Relaxed surfaces of AlNi2Si2 (P-3m1)

Miller indices refer to the conventional cell with roughly a = 3.9 Å, c = 4.8 Å. A slab's termination, or an adsorbate's site, needn't be the most stable one. Unless it was free, the lattice is the bulk crystal's, which may come from another functional.

A (0001) slab (2 Al, 4 Ni and 4 Si atoms), relaxed in RPBE:
10
Lattice="3.9976 0 0 -1.9988 3.462 0 0 0 21.982" pbc="T T F"
Si 0 2.308 6.999
Ni 1.999 1.154 7.839
Al 0 0 8.449
Ni 0 2.308 9.456
Si 1.999 1.154 10.235
Si 0 2.308 11.747
Ni 1.999 1.154 12.526
Al 0 0 13.533
Ni 0 2.308 14.143
Si 1.999 1.154 14.983

A (0001) slab with H added as an adsorbate (6 Al, 1 H, 12 Ni and 12 Si atoms), relaxed in RPBE with the first 15 atoms held:
31
Lattice="0 6.924 0 -5.9964 3.462 0 0 0 21.982" pbc="T T F"
Si -3.998 2.308 5.749
Si 0 2.308 5.749
Si -1.999 5.77 5.749
Ni -1.999 1.154 6.589
Ni -3.998 4.616 6.589
Ni 0 4.616 6.589
Al 0 0 7.199
Al -1.999 3.462 7.199
Al -3.998 6.924 7.199
Ni -3.998 2.308 8.206
Ni 0 2.308 8.206
Ni -1.999 5.77 8.206
Si -1.999 1.154 8.985
Si -3.998 4.616 8.985
Si 0 4.616 8.985
Si -3.998 2.315 10.491
Si -5.99 5.767 10.491
Si -2.005 5.767 10.491
Ni -1.999 1.154 11.275
Ni -3.997 4.616 11.299
Ni 0 4.616 11.275
Al -1.982 3.453 12.317
Al -3.998 6.944 12.316
Al -0.017 6.914 12.316
Ni -3.998 2.327 12.839
Ni -5.98 5.761 12.839
Ni -2.016 5.761 12.839
Si -3.998 4.616 13.727
Si -1.999 1.154 13.752
Si 0 4.616 13.752
H -4.004 4.62 15.225

A (0001) slab with H added as an adsorbate (6 Al, 1 H, 12 Ni and 12 Si atoms), relaxed in RPBE with the first 15 atoms held:
31
Lattice="0 6.924 0 -5.9964 3.462 0 0 0 21.982" pbc="T T F"
Si -3.998 2.308 5.749
Si 0 2.308 5.749
Si -1.999 5.77 5.749
Ni -1.999 1.154 6.589
Ni -3.998 4.616 6.589
Ni 0 4.616 6.589
Al 0 0 7.199
Al -1.999 3.462 7.199
Al -3.998 6.924 7.199
Ni -3.998 2.308 8.206
Ni 0 2.308 8.206
Ni -1.999 5.77 8.206
Si -1.999 1.154 8.985
Si -3.998 4.616 8.985
Si 0 4.616 8.985
Si -3.992 2.315 10.473
Si -5.993 5.772 10.526
Si -1.99 5.772 10.473
Ni -3.908 4.57 11.296
Ni -2.053 8.047 11.28
Ni -5.992 8.179 11.296
Al -1.797 3.354 12.369
Al -5.989 3.691 12.369
Al -4.294 6.753 12.436
Ni -2.029 5.785 12.813
Ni -4 9.199 12.813
Si -2.112 8.013 13.695
Si -3.983 4.563 13.804
Si -0.038 4.655 13.804
Ni -0.058 2.274 14.054
H -1.306 1.554 15.011

A (0001) slab (6 Al, 12 Ni and 12 Si atoms), relaxed in RPBE with the first 15 atoms held:
30
Lattice="0 6.924 0 -5.9964 3.462 0 0 0 21.982" pbc="T T F"
Si -3.998 2.308 5.749
Si 0 2.308 5.749
Si -1.999 5.77 5.749
Ni -1.999 1.154 6.589
Ni -3.998 4.616 6.589
Ni 0 4.616 6.589
Al 0 0 7.199
Al -1.999 3.462 7.199
Al -3.998 6.924 7.199
Ni -3.998 2.308 8.206
Ni 0 2.308 8.206
Ni -1.999 5.77 8.206
Si -1.999 1.154 8.985
Si -3.998 4.616 8.985
Si 0 4.616 8.985
Si -3.989 2.315 10.475
Si -5.991 5.773 10.527
Si -1.988 5.774 10.475
Ni -3.9 4.572 11.295
Ni -2.078 8.032 11.296
Ni -5.986 8.184 11.295
Al -1.763 3.338 12.408
Al -5.986 3.729 12.408
Al -4.216 6.798 12.41
Ni -3.986 2.314 12.808
Ni -1.988 5.777 12.808
Si -3.951 4.6 13.795
Si -5.987 8.127 13.795
Si -2.031 8.059 13.797
Ni -5.985 5.776 14.023

A (0001) slab with CH3 added as an adsorbate (6 Al, 1 C, 3 H, 12 Ni and 12 Si atoms), relaxed in RPBE with the first 15 atoms held:
34
Lattice="0 6.924 0 -5.9964 3.462 0 0 0 21.982" pbc="T T F"
Si -3.998 2.308 5.749
Si 0 2.308 5.749
Si -1.999 5.77 5.749
Ni -1.999 1.154 6.589
Ni -3.998 4.616 6.589
Ni 0 4.616 6.589
Al 0 0 7.199
Al -1.999 3.462 7.199
Al -3.998 6.924 7.199
Ni -3.998 2.308 8.206
Ni 0 2.308 8.206
Ni -1.999 5.77 8.206
Si -1.999 1.154 8.985
Si -3.998 4.616 8.985
Si 0 4.616 8.985
Si -0.001 2.314 10.489
Si -1.993 5.764 10.49
Si -4.006 9.225 10.49
Ni -4 4.613 11.276
Ni -0.002 4.613 11.306
Ni -2 8.075 11.276
Al -0.002 0.016 12.312
Al -2.017 3.449 12.31
Al -3.983 6.912 12.31
Ni -0.001 2.326 12.835
Ni -1.982 5.756 12.836
Ni -4.018 9.218 12.837
Si -3.999 4.613 13.75
Si -0.001 4.612 13.759
Si -2.001 8.075 13.75
C -0.005 4.603 15.667
H -0.899 4.076 16.025
H -0.013 5.634 16.042
H -5.103 7.549 16.031

A (0001) slab with CH3 added as an adsorbate (6 Al, 1 C, 3 H, 12 Ni and 12 Si atoms), relaxed in RPBE with the first 15 atoms held:
34
Lattice="0 6.924 0 -5.9964 3.462 0 0 0 21.982" pbc="T T F"
Si -3.998 2.308 5.749
Si 0 2.308 5.749
Si -1.999 5.77 5.749
Ni -1.999 1.154 6.589
Ni -3.998 4.616 6.589
Ni 0 4.616 6.589
Al 0 0 7.199
Al -1.999 3.462 7.199
Al -3.998 6.924 7.199
Ni -3.998 2.308 8.206
Ni 0 2.308 8.206
Ni -1.999 5.77 8.206
Si -1.999 1.154 8.985
Si -3.998 4.616 8.985
Si 0 4.616 8.985
Si 0 2.315 10.542
Si -1.991 5.757 10.466
Si -4.005 9.219 10.466
Ni -3.923 4.559 11.279
Ni 0.001 4.703 11.301
Ni -2.073 8.021 11.279
Al 0 0.199 12.342
Al -1.78 3.307 12.447
Al -4.217 6.769 12.448
Ni -2.007 5.729 12.779
Ni -3.988 9.192 12.777
Si -3.944 4.53 13.765
Si 0 4.662 13.823
Si -2.054 7.992 13.764
Ni 0 2.199 13.928
C -5.99 8.48 15.713
H 0 6.104 15.874
H -0.887 4.576 16.174
H -5.088 8.05 16.166
